Relaxed structures from a DFT study of the asymmetric 44.4° grain boundary (1 -11 5)/(-1 -1 1) (Σ21) in CsCl-type NiAl

They can include metastable forms and reference structures, such as a clean host or a free molecule. Learned potentials proposed many of the starting structures, and made any amorphous part.

A form of the boundary (138 Al and 138 Ni atoms), relaxed in r2SCAN:
276
Lattice="7.0148 0 0.0011 3.5074 14.1749 -0.0069 -3.2532 0.2317 33.2827" pbc="T T T"
Ni 3.507 0 0
Al 4.696 8.376 0.126
Ni 2.288 2.648 0.275
Al 3.553 10.97 0.351
Ni 8.144 5.233 0.475
Al 9.377 13.58 0.587
Ni 7.036 7.789 0.676
Al 4.641 2.047 0.835
Ni 5.918 10.376 0.918
Al 3.45 4.672 1.099
Ni 4.725 13.015 1.189
Al 2.335 7.221 1.333
Ni 6.987 1.478 1.423
Al 8.241 9.792 1.527
Ni 5.785 4.089 1.624
Al 7.08 12.416 1.727
Ni 4.691 6.662 1.91
Al 2.319 0.894 2.004
Ni 3.537 9.232 2.155
Al 1.106 3.532 2.276
Ni 9.423 11.808 2.382
Al 7.013 6.071 2.513
Ni 4.689 0.3 2.577
Al 5.889 8.652 2.698
Ni 3.447 2.963 2.845
Al 4.746 11.236 2.903
Ni 2.29 5.522 3.208
Al 3.522 13.884 3.168
Al 5.805 2.384 3.408
Ni 8.228 8.059 3.377
Ni 7.06 10.654 3.463
Al 4.653 4.94 3.684
Ni 5.912 13.26 3.704
Al 3.537 7.509 3.913
Ni 1.096 1.823 4
Al 2.369 10.109 4.219
Al 8.244 12.681 4.302
Ni 6.963 4.401 4.394
Al 3.461 1.236 4.517
Ni 5.863 6.945 4.481
Ni 4.724 9.515 4.721
Ni 3.68 12.045 4.897
Al 2.25 3.798 4.96
Ni 5.782 0.67 5.142
Al 7.06 8.986 5.273
Ni 4.606 3.21 5.43
Al 1.127 6.364 5.364
Al 6.057 11.475 5.523
Al 1.181 0.054 5.618
Ni 3.492 5.799 5.65
Ni 2.47 8.336 5.904
Al 6.946 2.587 6.13
Ni 7.011 13.697 6.119
Al 5.819 5.191 6.395
Al 4.861 7.873 6.549
Ni 2.26 1.991 6.595
Ni 8.39 10.58 6.569
Al 9.419 13.03 6.636
Al 3.728 10.389 6.988
Al 4.622 1.474 7.223
Ni 1.067 4.427 7.217
Ni 4.877 12.558 7.216
Al 3.4 3.923 7.514
Al 7.77 8.218 7.645
Ni 0.099 0.658 7.678
Ni 6.028 10.054 7.705
Ni 4.228 6.082 7.944
Al 7.312 12.166 7.91
Ni 2.746 0.171 8.429
Ni 3.115 8.314 8.367
Ni 6.72 6.185 8.462
Ni 2.911 12.15 8.679
Al 1.574 2.285 8.924
Al 2.024 6.107 9.019
Al 5.448 4.24 9.148
Al 5.411 8.128 9.204
Al 1.737 10.193 9.173
Al 8.808 14.217 9.277
Al 5.284 12.226 9.447
Ni 4.064 2.187 9.647
Ni 4.161 10.183 9.94
Ni 0.68 4.233 10.046
Ni 0.651 0.119 10.057
Ni 7.781 8.111 10.052
Ni 4.236 6.224 10.265
Ni 7.737 12.259 10.251
Al 6.442 2.149 10.708
Al 3.05 4.152 10.73
Al 3.017 0.157 10.838
Al 6.516 10.191 10.801
Al 6.56 6.198 10.909
Al 3.051 8.208 10.85
Al 3.054 12.23 11.024
Ni 1.797 2.189 11.471
Ni 5.361 4.152 11.634
Ni 1.9 6.149 11.638
Ni 5.383 0.107 11.712
Ni 5.375 8.23 11.697
Ni 1.831 10.177 11.667
Ni 5.443 12.259 11.796
Al 4.156 2.14 12.384
Al 0.716 0.13 12.503
Al 0.687 4.157 12.477
Al 7.716 8.184 12.52
Al 4.204 10.23 12.513
Al 4.229 6.187 12.589
Al 7.754 12.243 12.63
Ni -0.526 2.134 13.225
Ni 3.061 0.125 13.33
Ni 3.037 4.151 13.259
Ni 3.023 8.216 13.326
Ni 6.537 10.203 13.338
Ni 6.578 6.176 13.386
Ni 3.102 12.263 13.439
Al 1.841 2.144 14.065
Al 5.366 4.147 14.129
Al 5.389 0.113 14.17
Al 1.89 6.173 14.152
Al 5.378 8.21 14.177
Al 1.884 10.229 14.178
Al 5.423 12.26 14.231
Ni 4.163 2.127 14.918
Ni 0.718 0.128 14.988
Ni 0.693 4.158 14.962
Ni 4.226 6.181 15.016
Ni 0.711 8.2 14.987
Ni 4.226 10.248 15.027
Ni 7.77 12.25 15.082
Al -0.493 2.138 15.742
Al 3.032 4.153 15.77
Al 6.559 6.177 15.826
Al 3.051 8.211 15.808
Al 6.571 10.228 15.838
Al 6.558 14.281 15.805
Al 3.09 12.265 15.88
Ni 1.834 2.134 16.562
Ni 5.369 4.146 16.621
Ni 1.891 6.181 16.637
Ni 5.383 8.209 16.647
Ni 1.883 14.282 16.635
Ni 1.905 10.243 16.662
Ni 5.44 12.255 16.722
Al 4.184 2.124 17.403
Al 0.703 4.161 17.446
Al 4.223 6.178 17.475
Al 0.715 8.212 17.457
Al 4.242 10.236 17.514
Al 7.767 12.251 17.542
Al 4.224 14.283 17.471
Ni -0.496 2.139 18.201
Ni 3.048 4.141 18.257
Ni 6.563 6.19 18.296
Ni 3.048 8.208 18.267
Ni 6.581 10.231 18.322
Ni 6.556 14.261 18.295
Ni 3.111 12.262 18.366
Al 1.851 2.129 19.052
Al 5.39 4.16 19.105
Al 1.896 6.179 19.106
Al 5.384 8.216 19.132
Al 1.885 14.276 19.113
Al 1.908 10.242 19.154
Al 5.433 12.245 19.218
Ni 4.172 2.126 19.844
Ni 0.737 4.187 19.945
Ni 0.696 8.213 19.897
Ni 4.251 6.173 19.958
Ni 4.237 10.238 20.025
Ni 4.213 14.264 19.953
Ni 7.8 12.255 20.058
Al -0.48 2.146 20.653
Al 3.045 8.202 20.694
Al 3.07 4.159 20.77
Al -0.442 6.205 20.764
Al 6.587 10.232 20.806
Al 6.558 14.259 20.78
Al 3.118 12.249 20.9
Ni 1.831 2.13 21.487
Ni 5.443 4.212 21.617
Ni 1.899 6.159 21.587
Ni 5.374 8.24 21.646
Ni 1.913 10.237 21.649
Ni 1.891 14.282 21.571
Ni 5.477 12.2 21.812
Al 4.22 2.159 22.26
Al 4.223 6.181 22.433
Al 0.714 8.191 22.374
Al 4.257 14.232 22.445
Al 0.758 4.199 22.482
Al 4.224 10.237 22.554
Al 0.832 12.24 22.575
Ni -0.463 2.13 23.033
Ni 3.038 8.165 23.018
Ni -0.507 6.278 23.232
Ni 6.594 10.156 23.237
Ni 6.623 14.27 23.226
Ni 3.113 4.206 23.344
Ni 3.21 12.202 23.637
Al 1.99 2.163 23.837
Al -1.534 0.172 24.006
Al 5.537 4.196 24.111
Al 1.863 6.261 24.079
Al 1.826 10.149 24.135
Al 5.25 8.282 24.264
Al 5.7 12.104 24.36
Ni 4.363 2.239 24.605
Ni 0.554 8.204 24.821
Ni 4.159 6.075 24.916
Ni 4.528 14.218 24.854
Ni 3.046 8.307 25.339
Al -0.038 2.223 25.373
Ni 1.246 4.335 25.579
Al -0.496 6.171 25.638
Ni 7.175 13.732 25.605
Al 3.874 10.466 25.769
Ni 2.397 1.831 26.068
Ni 6.207 9.962 26.066
Al 2.652 12.915 26.06
Al 3.546 4 26.295
Al -2.145 1.359 26.647
Ni -1.116 3.809 26.714
Al 2.413 6.516 26.735
Ni 5.014 12.398 26.688
Al 1.455 9.198 26.888
Ni 0.263 0.692 27.164
Al 0.328 11.802 27.153
Ni 4.804 6.053 27.379
Ni 3.782 8.59 27.633
Al 6.093 14.335 27.666
Al 1.217 2.914 27.761
Al 6.147 8.025 27.92
Ni 2.668 11.179 27.853
Al 0.214 5.403 28.01
Ni 1.492 13.719 28.141
Al 5.024 10.592 28.324
Ni 3.594 2.344 28.386
Ni 2.55 4.874 28.562
Ni 1.411 7.444 28.802
Al 3.813 13.153 28.766
Ni 0.311 9.988 28.889
Al -0.97 1.708 28.982
Al 4.905 4.28 29.065
Ni 6.178 12.566 29.283
Al 3.737 6.88 29.37
Ni 1.362 1.129 29.58
Al 2.621 9.449 29.599
Ni 0.214 3.735 29.82
Ni -0.954 6.33 29.907
Al 1.469 12.005 29.876
Al 3.752 0.505 30.116
Ni 4.984 8.867 30.076
Al 2.528 3.153 30.381
Ni 3.827 11.426 30.439
Al 1.385 5.737 30.585
Ni 2.585 14.089 30.706
Al 0.261 8.318 30.77
Ni -2.149 2.581 30.901
Al 6.168 10.857 31.007
Ni 3.737 5.157 31.129
Al 4.955 13.495 31.279
Ni 2.583 7.727 31.373
Al 0.194 1.974 31.557
Ni 1.489 10.3 31.659
Al -0.967 4.597 31.756
Ni 0.287 12.911 31.861
Al 4.939 7.168 31.95
Ni 2.549 1.374 32.094
Al 3.824 9.718 32.185
Ni 1.356 4.013 32.366
Al 2.633 12.342 32.449
Ni 0.238 6.6 32.607
Al -2.103 0.809 32.697
Ni -0.87 9.156 32.808
Al 3.721 3.419 32.932
Ni 4.986 11.741 33.008
Al 2.578 6.013 33.157

A form of the boundary (131 Al and 131 Ni atoms), relaxed in r2SCAN:
262
Lattice="7.0148 0 0.0057 3.5074 14.1749 0.0078 -3.3552 4.3041 31.6061" pbc="T T T"
Al 3.507 0 0
Ni 4.695 8.386 0.138
Al 2.312 2.624 0.265
Ni 3.53 10.976 0.346
Al 8.162 5.224 0.481
Ni 9.369 13.586 0.565
Al 7.025 7.806 0.689
Ni 4.658 2.034 0.821
Al 5.869 10.403 0.923
Ni 3.48 4.66 1.105
Al 4.692 13.009 1.174
Ni 2.325 7.241 1.336
Al 7.013 1.445 1.431
Ni 8.207 9.814 1.514
Al 5.819 4.069 1.661
Ni 7.058 12.411 1.733
Al 4.65 6.678 1.906
Ni 2.356 0.869 2.032
Al 3.511 9.245 2.14
Ni 1.141 3.503 2.27
Al 9.388 11.83 2.346
Ni 6.974 6.106 2.466
Al 8.222 14.45 2.561
Ni 5.863 8.683 2.7
Al 3.484 2.912 2.839
Ni 4.69 11.26 2.946
Al 2.282 5.545 3.108
Ni 3.556 13.841 3.217
Al 8.176 8.096 3.338
Ni 5.843 2.329 3.418
Al 7.039 10.681 3.512
Ni 4.617 4.98 3.659
Al 5.892 13.259 3.729
Al 1.162 1.732 4.008
Ni 3.455 7.54 4
Al 6.962 4.405 4.243
Ni 2.367 10.088 4.179
Ni 8.207 12.683 4.289
Ni 3.548 1.106 4.539
Al 5.812 6.966 4.496
Al 4.692 9.537 4.714
Ni 2.249 3.837 4.823
Al 3.521 12.129 5.029
Al 9.389 14.702 5.135
Ni 1.098 6.424 5.217
Al 4.612 3.261 5.349
Ni 7.012 8.973 5.292
Ni 5.871 11.537 5.537
Ni 4.822 14.06 5.728
Al 3.403 5.822 5.77
Ni -0.085 2.696 5.978
Al 8.211 11.007 6.081
Al 2.278 8.392 6.165
Ni 5.758 5.24 6.252
Al 2.328 2.078 6.445
Ni 4.638 7.825 6.447
Al 7.201 13.493 6.352
Ni 3.619 10.363 6.713
Ni 4.65 1.543 6.947
Al 1.079 4.615 6.955
Al 6.961 7.225 7.207
Ni 3.403 4.022 7.412
Al 6.01 9.902 7.363
Ni 2.516 12.615 7.377
Al 3.549 15.054 7.466
Al 4.871 12.41 7.816
Al 5.763 3.503 8.043
Ni 2.212 6.474 8.011
Ni 6.019 14.576 8.04
Al 4.537 5.952 8.328
Ni 1.237 2.685 8.502
Al 1.9 10.253 8.455
Ni 7.176 12.092 8.549
Ni 5.353 8.114 8.746
Al 8.456 14.196 8.741
Ni 3.88 2.201 9.245
Ni 4.252 10.343 9.188
Ni 0.832 8.226 9.27
Ni 4.056 14.183 9.51
Al 2.706 4.318 9.737
Al 3.151 8.144 9.83
Al 6.572 6.285 9.964
Al 6.542 10.165 10.02
Al 2.878 12.227 9.997
Al -0.582 2.074 10.098
Al 6.423 14.265 10.276
Ni 5.193 4.224 10.448
Ni 1.807 6.272 10.849
Ni 5.299 12.22 10.766
Ni 1.78 2.154 10.879
Ni 1.895 10.148 10.859
Ni 5.359 8.265 11.071
Ni 8.879 14.296 11.081
Al 0.551 4.193 11.513
Al 4.176 6.19 11.536
Al 4.148 2.194 11.649
Al 7.653 12.231 11.62
Al 0.673 8.24 11.72
Al 4.177 10.25 11.673
Al 4.191 14.269 11.859
Ni 2.921 4.224 12.281
Ni 6.486 6.205 12.449
Ni -0.503 2.151 12.535
Ni 3.03 8.183 12.451
Ni 6.501 10.275 12.504
Ni 2.963 12.221 12.497
Ni 6.581 14.302 12.632
Al 5.279 4.188 13.174
Al 1.839 2.169 13.322
Al 1.811 6.199 13.281
Al 1.833 10.227 13.326
Al 5.338 12.275 13.339
Al 5.357 8.236 13.397
Al 1.881 14.287 13.465
Ni 0.584 4.182 14.033
Ni 4.186 2.17 14.128
Ni 4.165 6.197 14.074
Ni 0.695 8.221 14.198
Ni 4.153 10.263 14.154
Ni 7.681 12.254 14.154
Ni 4.243 14.307 14.296
Al 2.957 4.184 14.854
Al -0.52 6.205 14.947
Al -0.5 2.16 14.997
Al 3.019 8.217 14.965
Al 6.511 10.262 14.976
Al 3.022 12.278 15.017
Al 6.572 14.305 15.069
Ni 5.275 4.191 15.678
Ni 1.843 2.158 15.804
Ni 1.826 6.19 15.76
Ni 5.348 8.246 15.826
Ni 1.845 10.244 15.782
Ni 5.367 12.3 15.848
Ni 1.917 14.299 15.929
Al 0.621 4.185 16.538
Al 4.17 6.212 16.591
Al 0.682 8.228 16.631
Al 4.174 10.273 16.643
Al 7.693 16.33 16.61
Al 7.713 12.285 16.661
Al 4.236 14.306 16.753
Ni 2.95 4.182 17.312
Ni 6.497 10.269 17.41
Ni -0.488 6.236 17.453
Ni 3.04 8.227 17.453
Ni 3.027 12.293 17.533
Ni 3.007 16.319 17.479
Ni 6.609 14.308 17.574
Al 5.312 4.203 18.142
Al 1.836 10.254 18.21
Al 1.855 6.215 18.268
Al 5.36 8.263 18.282
Al 5.382 12.291 18.327
Al 5.354 16.321 18.285
Al 1.914 14.302 18.433
Ni 0.612 4.188 18.975
Ni 4.23 6.269 19.11
Ni 0.692 8.215 19.104
Ni 7.696 16.339 19.072
Ni 4.162 10.307 19.157
Ni 0.707 12.285 19.159
Ni 4.272 14.266 19.327
Al 3.002 4.22 19.749
Al 3.016 8.24 19.935
Al 6.519 10.25 19.888
Al -0.46 6.259 19.988
Al 3.045 16.296 19.959
Al 3.017 12.3 20.072
Al 6.641 14.297 20.094
Ni -1.686 4.194 20.526
Ni 1.833 10.225 20.537
Ni 5.298 8.342 20.749
Ni 5.412 16.336 20.728
Ni 1.894 6.27 20.842
Ni 5.385 12.218 20.758
Ni 2 14.266 21.16
Al 0.77 4.225 21.331
Al 7.774 16.416 21.509
Al 4.315 6.263 21.611
Al 0.651 8.325 21.588
Al 0.62 12.205 21.643
Al 4.041 10.346 21.778
Al 4.487 14.172 21.871
Ni 3.137 4.307 22.097
Ni 6.361 10.264 22.337
Ni 2.941 8.147 22.419
Ni 3.313 16.289 22.363
Al -1.264 4.294 22.867
Ni 1.84 10.376 22.862
Ni 0.017 6.398 23.058
Ni 5.956 15.805 23.105
Al 5.293 8.237 23.152
Al 2.656 12.538 23.279
Ni 1.174 3.914 23.567
Ni 4.981 12.016 23.596
Al 1.43 14.987 23.564
Al 2.322 6.08 23.792
Al 3.644 3.436 24.142
Ni 4.677 5.875 24.23
Al 1.183 8.588 24.244
Ni 3.789 14.467 24.195
Al 0.232 11.265 24.4
Al 6.114 13.875 24.653
Ni 2.543 16.947 24.661
Ni 3.574 8.127 24.894
Ni 2.555 10.665 25.161
Al 4.865 16.412 25.162
Al -0.008 4.997 25.255
Al 4.915 10.098 25.442
Ni 1.435 13.25 25.355
Al -1.018 7.483 25.527
Ni 7.278 15.794 25.63
Al 3.789 12.668 25.838
Ni 2.371 4.43 25.88
Ni 1.321 6.953 26.07
Ni 0.181 9.517 26.315
Al 2.581 15.229 26.259
Ni 6.095 12.066 26.39
Al -2.196 3.788 26.472
Al 3.672 6.361 26.579
Ni 4.943 14.653 26.784
Al 2.501 8.953 26.893
Al 1.381 11.524 27.111
Ni 3.645 17.384 27.068
Ni -1.014 5.807 27.319
Ni 4.826 8.402 27.429
Al 0.23 14.085 27.365
Ni 3.738 10.95 27.608
Al 6.031 16.758 27.599
Al 1.301 5.231 27.878
Ni 2.575 13.51 27.948
Al 0.154 7.809 28.095
Ni 1.35 16.161 28.19
Al -0.983 10.394 28.269
Ni 3.637 4.649 28.39
Al 4.911 12.945 28.499
Ni 2.502 7.23 28.662
Al 3.709 15.578 28.769
Ni 1.33 9.807 28.907
Al -1.029 4.04 29.046
Ni 0.219 12.384 29.141
Al -2.195 6.66 29.262
Ni 6.052 14.987 29.337
Al 3.682 9.245 29.467
Ni 4.836 17.621 29.575
Al 2.543 11.811 29.702
Ni 0.135 6.079 29.874
Al 1.374 14.42 29.946
Ni -1.014 8.676 30.094
Al 0.18 17.045 30.177
Ni 4.867 11.248 30.271
Al 2.501 5.481 30.433
Ni 3.713 13.829 30.503
Al 1.324 8.087 30.684
Ni 2.535 16.456 30.786
Al 0.168 10.684 30.919
Ni -2.176 4.904 31.042
Al -0.97 13.266 31.126
Ni 3.662 7.514 31.262
Al 4.881 15.866 31.343
Ni 2.498 10.104 31.47

A form of the boundary (135 Al and 135 Ni atoms), relaxed in r2SCAN:
270
Lattice="7.0148 0 0.0077 3.5074 14.1749 0.0057 -2.7005 4.4615 32.5569" pbc="T T T"
Ni 4.687 8.371 0.109
Al 2.317 2.623 0.247
Ni 3.541 10.957 0.332
Al 8.167 5.226 0.475
Ni 9.372 13.594 0.58
Al 7.017 7.808 0.717
Ni 4.659 2.06 0.842
Al 5.875 10.388 0.942
Ni 3.479 4.65 1.07
Al 4.709 13.002 1.162
Ni 2.342 7.221 1.308
Al 7.009 1.467 1.416
Ni 8.217 9.814 1.539
Al 5.812 4.083 1.678
Ni 7.056 12.42 1.766
Al 4.67 6.655 1.921
Ni 2.337 0.883 2.006
Al 3.538 9.223 2.137
Ni 1.14 3.502 2.248
Al 9.399 11.848 2.315
Ni 7.015 6.081 2.505
Al 8.211 14.478 2.556
Ni 5.873 8.67 2.768
Al 3.485 2.933 2.856
Ni 4.717 11.262 2.939
Al 2.326 5.503 3.117
Ni 3.553 13.886 3.151
Al 8.194 8.079 3.322
Ni 5.844 2.347 3.428
Al 7.017 10.698 3.549
Ni 4.639 4.938 3.742
Al 5.89 13.291 3.738
Al 1.186 1.757 4.01
Ni 3.516 7.471 3.987
Ni 2.341 10.132 4.075
Al 7.001 4.355 4.278
Ni 8.26 12.738 4.282
Ni 3.576 1.164 4.542
Al 5.853 6.914 4.521
Al 4.664 9.548 4.744
Ni 2.311 3.826 4.932
Al 3.539 12.14 4.915
Ni 1.131 6.334 5.15
Al 9.421 14.772 5.157
Ni 6.974 8.939 5.325
Al 4.678 3.227 5.479
Ni 5.795 11.595 5.615
Ni 4.761 14.111 5.725
Al 2.292 8.401 5.819
Al 3.45 5.791 5.897
Ni -0.009 2.657 6.015
Al 8.163 11.035 6.03
Al 7.132 13.592 6.244
Ni 5.875 5.206 6.336
Al 2.429 1.991 6.471
Ni 4.791 7.778 6.492
Ni 3.436 10.466 6.73
Ni 9.43 13.007 6.87
Al 1.204 4.57 7.088
Ni 4.787 1.483 7.165
Al 7.165 7.134 7.366
Al 5.706 9.909 7.385
Al 3.703 15.073 7.632
Ni 3.561 3.942 7.678
Ni 7.998 9.35 7.658
Al 4.622 12.462 7.898
Ni 7.005 11.898 7.974
Al 5.941 3.519 8.23
Al 3.263 8.491 8.194
Ni 6.189 14.396 8.199
Al 4.687 6.065 8.365
Ni 2.279 6.133 8.672
Al 2.196 11.043 8.713
Al 8.732 14.07 8.933
Al 2.063 2.356 9.002
Ni 5.635 8.148 8.995
Ni 4.381 10.368 9.564
Ni 4.399 2.196 9.663
Ni 0.86 4.277 9.672
Ni 1.256 8.134 9.699
Ni 4.363 14.327 9.824
Al 6.828 10.156 10.08
Al 3.308 4.391 10.239
Ni 7.869 12.326 10.157
Al 6.782 6.347 10.303
Al -0.248 2.188 10.476
Al 3.459 8.225 10.629
Al 6.706 14.401 10.599
Al 3.319 12.361 10.666
Ni 5.617 4.256 11.093
Ni 2.096 6.246 11.289
Ni 2.126 10.302 11.252
Ni 2.108 2.288 11.366
Ni 5.726 8.348 11.412
Ni 5.67 12.316 11.372
Ni 9.133 14.393 11.354
Al 4.474 2.261 12.11
Al 0.916 4.267 12.095
Al 4.512 6.258 12.058
Al 1.024 8.299 12.122
Al 4.494 10.329 12.124
Al 4.49 14.367 12.238
Al 8.06 12.37 12.387
Ni 3.298 4.293 12.798
Ni 6.851 10.326 12.833
Ni 6.81 6.28 12.881
Ni -0.194 2.22 12.968
Ni 3.353 8.291 13.003
Ni 6.857 14.415 13.04
Ni 3.401 12.333 13.114
Al 5.627 4.258 13.691
Al 2.141 6.27 13.744
Al 2.159 2.256 13.808
Al 5.701 8.322 13.796
Al 2.178 10.314 13.801
Al 5.723 12.349 13.85
Al 2.191 14.388 13.87
Ni 4.509 2.251 14.613
Ni 0.932 4.261 14.571
Ni 4.491 6.279 14.553
Ni 1.028 8.312 14.625
Ni 4.525 10.327 14.647
Ni 4.547 14.385 14.708
Ni 8.072 12.346 14.761
Al 3.299 4.266 15.364
Al -0.194 6.287 15.366
Al 3.342 8.304 15.45
Al 6.863 10.329 15.431
Al -0.172 2.232 15.46
Al 3.384 12.353 15.54
Al 6.888 14.389 15.508
Ni 5.63 4.263 16.193
Ni 2.13 6.28 16.229
Ni 2.175 2.233 16.28
Ni 5.694 8.323 16.251
Ni 2.164 10.318 16.309
Ni 5.728 12.36 16.33
Ni 2.227 14.378 16.367
Al 4.474 6.288 17.019
Al 0.969 4.252 17.051
Al 0.995 8.311 17.128
Al 4.515 10.337 17.109
Al 8.03 16.409 17.099
Al 8.051 12.354 17.194
Al 4.558 14.374 17.195
Ni -0.214 6.295 17.799
Ni 3.311 4.256 17.851
Ni 3.332 8.313 17.912
Ni 6.83 10.329 17.934
Ni 3.349 16.389 17.946
Ni 3.367 12.362 18.006
Ni 6.926 14.379 17.989
Al 5.667 4.252 18.689
Al 2.134 6.292 18.709
Al 5.68 8.326 18.758
Al 2.156 10.319 18.764
Al 5.717 12.371 18.815
Al 5.699 16.385 18.751
Al 2.23 14.383 18.868
Ni 4.456 6.308 19.445
Ni 1.001 4.226 19.519
Ni 4.504 10.35 19.556
Ni 8.052 16.42 19.591
Ni 1.006 8.315 19.727
Ni 1.048 12.361 19.678
Ni 4.559 14.348 19.761
Al -0.203 6.271 20.173
Al 3.368 4.273 20.321
Al 3.363 8.312 20.435
Al 6.834 10.342 20.437
Al 3.384 16.38 20.45
Al 3.346 12.383 20.501
Al 6.941 14.374 20.465
Ni 2.132 10.292 21.148
Ni -1.276 4.248 21.205
Ni 2.188 6.325 21.187
Ni 5.75 16.353 21.193
Ni 5.732 8.339 21.307
Ni 5.762 12.394 21.27
Ni 2.241 14.385 21.466
Al 4.539 6.28 21.894
Al 4.398 10.415 21.93
Al 1.151 4.24 21.96
Al 8.106 16.453 22.083
Al 1.076 12.294 22.256
Al 4.549 14.25 22.32
Ni -0.011 6.315 22.403
Al 1.03 8.485 22.48
Ni 3.495 4.314 22.735
Ni 6.602 10.506 22.86
Ni 6.997 14.364 22.887
Ni 3.459 16.445 22.897
Ni 3.477 8.273 22.995
Al -0.874 4.571 23.626
Ni 2.222 10.493 23.564
Al 5.795 16.285 23.557
Al 5.662 7.598 23.847
Ni 5.579 12.508 23.887
Al 3.171 12.576 24.194
Al 1.917 15.121 24.329
Ni 1.669 4.245 24.36
Al 4.594 10.149 24.366
Ni 0.853 6.743 24.586
Al 3.235 6.179 24.661
Al 4.154 3.568 24.927
Ni -0.141 9.291 24.901
Ni 4.296 14.698 24.882
Al 2.151 8.732 25.175
Al 0.693 11.507 25.194
Ni 3.071 17.157 25.394
Al 6.653 14.07 25.471
Ni -1.572 5.634 25.69
Ni 4.422 8.175 25.829
Ni 3.067 10.863 26.067
Al 5.429 16.65 26.088
Ni 1.983 13.435 26.223
Al 0.726 5.049 26.316
Al -0.305 7.606 26.529
Ni 7.866 15.983 26.544
Al 5.566 10.24 26.74
Al 4.407 12.85 26.662
Ni 3.096 4.529 26.834
Ni 2.062 7.046 26.944
Al 3.18 15.413 27.08
Ni 0.884 9.702 27.234
Al -1.563 3.869 27.402
Ni 6.727 12.307 27.409
Al 4.319 6.501 27.644
Ni 5.547 14.815 27.627
Al 3.194 9.093 27.815
Al 2.004 11.727 28.039
Ni 4.281 17.476 28.017
Ni -0.403 5.903 28.278
Al 0.856 14.286 28.281
Ni 5.516 8.509 28.485
Al 6.672 16.884 28.549
Ni 4.341 11.17 28.572
Al 1.967 5.349 28.822
Ni 3.218 13.703 28.818
Al 0.841 7.943 29.01
Ni 2.014 16.294 29.132
Al -0.336 10.562 29.237
Ni 4.304 4.754 29.408
Al 5.532 13.138 29.443
Ni 3.14 7.378 29.62
Al 4.373 15.708 29.704
Ni 1.985 9.971 29.792
Al -0.353 4.162 30.003
Ni 0.842 12.559 30.054
Al -1.542 6.792 30.244
Ni 6.718 15.139 30.311
Al 4.319 9.418 30.422
Al 3.187 11.986 30.638
Ni 5.521 17.757 30.553
Ni 0.802 6.221 30.793
Al 2.045 14.558 30.881
Ni -0.36 8.827 31.02
Al 0.848 17.174 31.143
Ni 5.516 11.419 31.251
Al 3.149 5.639 31.397
Ni 4.378 13.991 31.489
Al 1.983 8.253 31.617
Ni 3.199 16.58 31.717
Al 0.841 10.833 31.842
Ni -1.515 5.047 31.98
Al -0.31 13.415 32.084
Ni 4.316 7.684 32.227
Al 5.54 16.018 32.312
Ni 3.171 10.27 32.451
Al 0.807 4.462 32.557
